Relaxed surfaces of GeO2 (P42/mnm)

Miller indices refer to the conventional cell with roughly a = 4.4 Å, c = 2.9 Å. A slab's termination, or an adsorbate's site, needn't be the most stable one. Unless it was free, the lattice is the bulk crystal's, which may come from another functional.

A (100) slab (8 Ge and 16 O atoms), relaxed in LDA:
24
Lattice="2.8646 0 0 0 4.379 0 0 0 30.9276" pbc="T T F"
O 1.432 3.737 6.833
Ge 0 4.269 7.796
O 1.432 0.966 8.56
O 0 3.077 9.18
Ge 1.432 2.158 9.984
O 0 1.302 10.824
O 1.432 3.491 11.337
Ge 0 4.348 12.177
O 1.432 0.826 13.022
O 0 3.014 13.523
Ge 1.432 2.16 14.369
O 0 1.306 15.215
O 1.432 3.495 15.712
Ge 0 4.35 16.559
O 1.432 0.825 17.405
O 0 3.016 17.906
Ge 1.432 2.158 18.75
O 0 1.301 19.591
O 1.432 3.492 20.104
Ge 0 4.347 20.944
O 1.432 0.887 21.748
O 0 3.155 22.367
Ge 1.432 2.079 23.132
O 0 1.547 24.094

A (110) slab (10 Ge and 20 O atoms), relaxed in LDA:
30
Lattice="2.8646 0 0 0 6.1929 0 0 0 28.6913" pbc="T T F"
O 0 0 6.896
Ge 1.432 0 7.962
O 1.432 1.946 8.003
O 1.432 4.247 8.003
Ge 0 3.096 8.282
O 0 0 9.326
O 0 3.096 10.075
Ge 0 0 11.184
O 1.432 1.219 11.249
O 1.432 4.974 11.249
Ge 1.432 3.096 11.305
O 0 3.096 12.466
O 0 0 13.13
Ge 1.432 0 14.346
O 1.432 1.9 14.346
Ge 0 3.096 14.346
O 1.432 4.293 14.346
O 0 0 15.561
O 0 3.096 16.225
O 1.432 1.219 17.442
Ge 1.432 3.096 17.386
O 1.432 4.974 17.442
Ge 0 0 17.507
O 0 3.096 18.616
O 0 0 19.365
Ge 0 3.096 20.41
Ge 1.432 0 20.729
O 1.432 1.946 20.688
O 1.432 4.247 20.688
O 0 0 21.795

A (101) slab (10 Ge and 20 O atoms), relaxed in LDA:
30
Lattice="4.379 0 0 0 5.2328 0 0 0 24.9551" pbc="T T F"
O 3.601 0.15 6.877
O 2.968 2.767 6.877
Ge 4.12 1.62 7.704
Ge 2.449 4.237 7.704
O 1.372 0.424 8.341
O 0.817 3.041 8.341
O 3.51 1.634 9.408
O 3.058 4.25 9.408
Ge 2.148 0.518 10.071
Ge 0.041 3.135 10.071
O 1.338 2.021 10.806
O 0.851 4.637 10.806
O 3.019 0.584 11.75
O 3.55 3.2 11.75
Ge 2.19 2.088 12.478
Ge 0 4.705 12.478
O 0.829 0.976 13.205
O 1.36 3.593 13.205
O 3.041 2.155 14.149
O 3.528 4.772 14.149
Ge 4.338 1.042 14.884
Ge 2.231 3.658 14.884
O 0.869 2.543 15.547
O 1.321 5.159 15.547
O 3.562 1.136 16.614
O 3.007 3.752 16.614
Ge 0.259 2.556 17.251
Ge 1.93 5.172 17.251
O 1.411 1.41 18.078
O 0.778 4.026 18.078

A (211) slab (14 Ge and 28 O atoms), relaxed in LDA:
42
Lattice="5.2328 0 0 2.0964 6.4933 0 0 0 24.5888" pbc="T T F"
O 2.101 2.061 6.728
O 4.839 1.313 7.355
O 4.485 5.831 7.425
Ge 1.232 0.62 7.512
Ge 1.98 3.481 7.689
O 1.881 5.248 7.678
O 5.632 3.551 8.516
Ge 5.605 5.401 8.837
O 3.18 3.157 8.943
Ge 4.678 2.006 9.049
O 1.067 1.071 9.271
O 3.596 0.609 9.564
O 4.239 5.298 10.13
O 1.642 4.952 10.507
Ge 2.108 0.577 10.727
Ge 3.134 3.863 10.691
O 4.626 2.722 10.789
O 2.053 2.394 11.225
O 0.591 0.561 11.807
O 3.198 0.186 12.166
Ge 5.761 2.357 12.294
Ge 6.809 5.604 12.294
O 3.091 4.528 12.423
O 5.698 4.153 12.782
O 4.236 2.321 13.364
O 1.663 1.992 13.8
Ge 3.155 0.851 13.898
Ge 4.181 4.137 13.861
O 6.744 6.256 14.082
O 4.146 5.91 14.459
O 2.693 4.105 15.025
O 5.222 3.643 15.318
Ge 1.611 2.708 15.54
O 3.109 1.557 15.646
Ge 2.781 5.807 15.751
O 0.657 1.163 16.073
Ge 4.309 1.233 16.9
O 6.505 5.96 16.911
Ge 5.057 4.095 17.077
O 1.45 3.402 17.234
O 3.9 5.376 17.164
O 4.188 2.653 17.861

A (301) slab (16 Ge and 32 O atoms), relaxed in LDA:
48
Lattice="4.379 0 0 0 9.6453 0 0 0 23.219" pbc="T T F"
O 0.591 4.092 6.831
O 1.599 8.914 6.831
O 3.407 1.172 6.905
O 3.161 5.995 6.905
Ge 4.291 2.563 7.368
Ge 2.278 7.386 7.368
Ge 2.304 0.337 8.175
Ge 4.264 5.159 8.175
O 1.278 1.906 8.303
O 0.911 6.728 8.303
O 3.322 3.552 8.497
O 3.246 8.374 8.497
O 1.229 4.484 9.545
O 0.96 9.307 9.545
O 3.111 1.225 9.668
Ge 2.132 2.846 9.723
O 3.457 6.048 9.668
Ge 0.057 7.669 9.723
Ge 0.035 0.558 10.9
O 0.871 2.216 10.911
Ge 2.154 5.38 10.9
O 1.318 7.039 10.911
O 3.028 3.745 11.073
O 3.54 8.568 11.073
O 0.839 4.759 12.146
O 1.351 9.581 12.146
O 3.508 1.465 12.308
Ge 4.344 3.123 12.319
O 3.061 6.287 12.308
Ge 2.225 7.946 12.319
Ge 2.247 0.835 13.496
Ge 4.322 5.658 13.496
O 1.268 2.456 13.551
O 0.922 7.278 13.551
O 3.419 4.019 13.674
O 3.15 8.842 13.674
O 1.057 0.129 14.722
O 1.133 4.952 14.722
O 3.101 1.775 14.916
O 3.468 6.598 14.916
Ge 2.075 3.344 15.044
Ge 0.115 8.167 15.044
Ge 0.088 1.118 15.851
Ge 2.101 5.94 15.851
O 0.972 2.509 16.314
O 1.218 7.331 16.314
O 2.78 4.412 16.388
O 3.788 9.235 16.388

A (311) slab (18 Ge and 36 O atoms), relaxed in LDA with the first 21 atoms held:
54
Lattice="5.2328 0 0 0.5281 8.4201 0 0 0 24.9816" pbc="T T F"
O 4.64 3.936 10.551
O 2.697 8.374 10.69
Ge 2.096 1.818 10.829
O 2.024 3.681 10.968
O 5.313 8.12 11.108
Ge 1.576 7.052 11.453
O 3.072 5.983 11.798
O 0.601 2.002 11.937
Ge 0.528 3.865 12.076
O 0.456 5.729 12.215
O 3.217 1.747 12.354
Ge 4.713 0.679 12.699
O 1.504 8.031 13.045
O 4.265 4.049 13.184
Ge 4.193 5.913 13.323
O 4.12 7.777 13.462
O 1.649 3.795 13.601
Ge 3.145 2.727 13.946
O 4.64 1.658 14.291
O 2.697 6.097 14.43
Ge 2.624 7.96 14.57
O 2.057 2.44 6.707
O 1.771 5.763 7.005
O 4.818 1.929 7.4
Ge 1.891 4.017 7.354
Ge 1.153 1.127 7.752
O 2.951 8.367 7.926
O 0.359 4.313 8.226
O 5.62 7.973 8.287
Ge 0.642 6.194 8.4
O 3.139 4.001 8.64
Ge 4.639 2.875 8.936
O 4.229 6.322 9.318
O 1.019 1.978 9.355
Ge 4.072 8.196 9.383
O 3.59 1.615 9.738
O 1.688 6.064 9.856
Ge 3.186 4.993 10.248
O 2.078 1.4 14.764
O 5.205 5.77 14.901
Ge 1.568 4.885 15.197
O 3.064 3.716 15.533
O 1.115 8.135 15.719
Ge 0.666 1.524 15.948
O 0.623 3.393 15.966
O 3.754 7.804 16.024
Ge 4.323 3.789 16.746
Ge 5.24 6.693 16.682
O 1.522 5.748 16.788
O 4.385 1.958 17.117
Ge 3.24 0.533 17.378
O 1.747 1.378 17.495
O 4.235 5.288 17.529
O 4.913 7.844 18.116

A (201) slab (12 Ge and 24 O atoms), relaxed in LDA:
36
Lattice="4.379 0 0 0 7.2112 0 0 0 23.8559" pbc="T T F"
O 3.446 0.784 6.854
O 0.62 3.713 7.165
Ge 4.328 2.127 7.492
O 3.063 5.448 7.665
Ge 2.445 6.999 8.108
O 1.367 1.359 8.274
Ge 4.336 4.605 8.668
O 3.428 2.912 8.806
O 0.909 6.209 8.976
O 3.126 0.475 9.629
Ge 2.15 2.101 9.85
O 1.302 3.747 9.908
O 3.545 5.191 10.349
Ge 0.062 6.785 10.617
O 0.872 1.247 10.871
O 3.025 2.708 11.354
Ge 2.197 4.378 11.425
O 1.378 6.027 11.665
O 3.567 0.227 12.191
Ge 0.008 1.875 12.431
O 0.836 3.545 12.501
O 3.062 5.006 12.985
Ge 2.252 6.68 13.239
O 1.356 1.062 13.507
O 3.492 2.506 13.948
Ge 4.34 4.152 14.005
O 0.936 5.778 14.227
O 3.099 0.044 14.88
O 1.238 3.341 15.05
Ge 2.147 1.648 15.187
O 3.556 4.894 15.582
Ge 0.256 6.465 15.748
O 0.874 0.806 16.191
Ge 2.139 4.126 16.364
O 2.809 2.541 16.691
O 1.256 5.469 17.002

A (310) slab (16 Ge and 32 O atoms), relaxed in LDA with the first 20 atoms held:
48
Lattice="2.8646 0 0 0 13.8477 0 0 0 26.5919" pbc="T T F"
O 1.432 1.694 11.104
O 0 13.31 11.333
Ge 0 2.77 11.642
Ge 1.432 9.693 11.642
O 0 6.077 11.951
O 1.432 3.845 12.18
O 1.432 11.387 12.489
O 0 9.156 12.718
Ge 1.432 5.539 13.027
Ge 0 12.463 13.027
O 0 1.923 13.336
O 1.432 13.539 13.565
O 1.432 7.233 13.874
O 0 5.001 14.103
Ge 1.432 1.385 14.412
Ge 0 8.309 14.412
O 0 11.616 14.721
O 1.432 9.384 14.95
O 1.432 3.079 15.259
O 0 0.847 15.488
O 1.432 0.327 6.771
Ge 0 1.197 7.472
O 1.432 2.426 7.841
O 0 4.706 7.798
O 1.432 10.178 8.152
Ge 1.432 4.097 8.678
Ge 0 11.001 8.888
O 0 0.562 9.2
O 1.432 12.225 9.329
O 1.432 6.018 9.57
O 0 3.632 9.971
Ge 1.432 0.006 10.257
Ge 0 6.855 10.317
O 0 10.23 10.565
O 1.432 8.056 10.692
Ge 0 4.158 15.793
Ge 1.432 10.975 15.883
O 0 7.532 16.118
O 1.432 5.228 16.33
O 0 10.59 16.905
O 1.432 12.801 16.884
Ge 0 0.056 17.105
Ge 1.432 6.852 17.211
O 0 3.354 17.496
O 1.432 1.027 17.929
O 0 6.637 18.301
Ge 1.432 2.749 18.66
O 0 2.636 19.749
